Relaxed surfaces of ScPt3 (Pm-3m)

Miller indices refer to the conventional cell with roughly a = 4.0 Å. A slab's termination, or an adsorbate's site, needn't be the most stable one. Unless it was free, the lattice is the bulk crystal's, which may come from another functional.

A (311) slab (27 Pt and 9 Sc atoms), relaxed in r2SCAN:
36
Lattice="5.6255 0 0 2.8128 9.3288 0 0 0 24.4949" pbc="T T F"
Sc 2.813 9.312 7.534
Pt 2.813 0.06 7.569
Pt 1.434 4.708 7.619
Pt 4.192 4.708 7.619
Pt 2.813 6.841 8.546
Pt 1.363 2.139 8.614
Pt 4.263 2.139 8.614
Sc 5.626 6.825 8.553
Pt 4.207 8.894 9.848
Pt 7.044 8.894 9.848
Pt 5.626 4.235 9.884
Sc 2.813 4.256 9.877
Pt 2.813 1.695 11.032
Sc 5.626 1.695 11.012
Pt 4.227 6.378 11.055
Pt 7.024 6.378 11.055
Pt 1.406 3.816 12.247
Pt 4.219 3.816 12.247
Pt 2.813 8.481 12.247
Sc 5.626 8.481 12.247
Pt 1.414 1.255 13.44
Pt 4.212 1.255 13.44
Sc 2.813 5.938 13.483
Pt 5.626 5.938 13.463
Pt 2.813 3.398 14.611
Sc 5.626 3.376 14.618
Pt 4.207 8.067 14.647
Pt 7.044 8.067 14.647
Sc 2.813 0.807 15.942
Pt 5.626 0.792 15.949
Pt 4.176 5.494 15.881
Pt 7.075 5.494 15.881
Pt 1.379 2.925 16.876
Pt 4.247 2.925 16.876
Pt 5.626 7.573 16.926
Sc 2.813 7.65 16.96

A (210) slab (42 Pt and 14 Sc atoms), relaxed in r2SCAN:
56
Lattice="7.9557 0 0 0 8.8947 0 0 0 27.3526" pbc="T T F"
Pt 1.987 7.177 7.631
Pt 0.002 2.682 7.694
Sc 0.069 5.324 8.37
Sc 3.9 5.313 8.371
Pt 1.975 0.943 8.453
Pt 5.993 0.983 8.482
Pt 5.915 3.62 9.109
Pt 2.031 3.569 9.166
Pt 4.034 8.044 9.221
Pt 7.9 7.982 9.263
Pt 5.956 6.223 9.974
Sc 3.994 1.803 10.083
Pt 1.992 6.23 10.121
Sc 7.947 1.791 10.18
Pt 3.993 4.446 10.954
Pt 7.938 4.475 11.027
Pt 1.992 8.893 11.038
Pt 5.964 8.862 11.026
Pt 2.003 2.682 11.906
Pt 5.957 2.684 11.925
Sc 3.998 7.123 11.875
Sc 7.937 7.119 11.896
Pt 0 0.898 12.809
Pt 3.98 0.909 12.792
Pt 5.952 5.337 12.771
Pt 2.005 5.357 12.753
Sc 0 3.556 13.676
Sc 3.978 3.56 13.677
Pt 1.989 8.007 13.668
Pt 5.967 8.004 13.684
Pt 3.977 6.218 14.544
Pt 1.974 1.779 14.582
Pt 5.982 1.758 14.599
Pt 0.002 6.207 14.56
Pt 1.979 4.432 15.428
Pt 5.98 4.434 15.447
Sc 0.02 8.888 15.477
Sc 3.959 8.891 15.456
Pt 3.96 2.641 16.326
Pt 1.987 7.148 16.326
Pt 5.97 7.118 16.314
Pt 0.015 2.669 16.398
Pt 5.97 0.886 17.232
Sc 3.969 5.325 17.173
Sc 0.016 5.313 17.269
Pt 1.978 0.893 17.379
Pt 0.056 7.967 18.132
Pt 3.922 8.028 18.089
Pt 1.938 3.496 18.243
Pt 6.009 3.546 18.186
Pt 2.015 6.133 18.87
Pt 5.953 6.173 18.9
Sc 4.047 1.791 18.983
Sc 7.878 1.803 18.981
Pt 3.98 4.434 19.659
Pt 5.965 8.834 19.722

A (221) slab (24 Pt and 8 Sc atoms), relaxed in r2SCAN with the first 12 atoms held:
32
Lattice="5.6255 0 0 2.8128 8.4383 0 0 0 24.8446" pbc="T T F"
Sc 2.813 6.563 10.765
Pt 5.626 6.563 10.765
Pt 1.406 4.219 11.428
Pt 4.219 4.219 11.428
Pt 2.813 1.875 12.091
Sc 5.626 1.875 12.091
Pt 4.219 7.969 12.754
Pt 7.032 7.969 12.754
Pt 2.813 5.626 13.417
Sc 5.626 5.626 13.417
Pt 1.406 3.282 14.08
Pt 4.219 3.282 14.08
Pt 1.42 1.293 7.559
Pt 4.206 1.293 7.559
Sc 5.626 7.488 8.128
Pt 2.813 7.417 8.175
Pt 4.2 5.191 8.786
Pt 7.051 5.191 8.786
Sc 2.813 2.833 9.359
Pt 5.626 2.875 9.406
Pt 1.41 0.498 10.131
Pt 4.215 0.498 10.131
Sc 2.813 0.943 14.749
Pt 5.626 0.895 14.737
Pt 4.206 6.955 15.505
Pt 7.045 6.955 15.505
Pt 5.626 4.678 16.032
Sc 2.813 4.676 16.08
Pt 1.416 2.344 16.705
Pt 4.209 2.344 16.705
Pt 2.813 0.088 17.214
Sc 5.626 0.058 17.285

A (211) slab (21 Pt and 7 Sc atoms), relaxed in r2SCAN with the first 12 atoms held:
28
Lattice="5.6255 0 0 0 6.8898 0 0 0 25.4556" pbc="T T F"
Pt 1.406 2.297 10.698
Pt 4.219 2.297 10.698
Sc 0 4.593 11.51
Pt 2.813 4.593 11.51
Pt 1.406 0 12.322
Pt 4.219 0 12.322
Pt 0 2.297 13.134
Sc 2.813 2.297 13.134
Pt 1.406 4.593 13.946
Pt 4.219 4.593 13.946
Sc 0 0 14.758
Pt 2.813 0 14.758
Pt 1.429 0.056 7.601
Pt 4.196 0.056 7.601
Sc 0 2.281 8.261
Pt 2.813 2.291 8.265
Pt 1.389 4.547 9.026
Pt 4.236 4.547 9.026
Pt 0 6.833 9.914
Sc 2.813 6.884 9.892
Pt 1.4 2.339 15.557
Pt 4.225 2.339 15.557
Pt 0 4.594 16.471
Sc 2.813 4.561 16.496
Pt 1.354 6.843 17.144
Pt 4.272 6.843 17.144
Pt 2.813 2.15 17.87
Sc 0 2.317 17.886
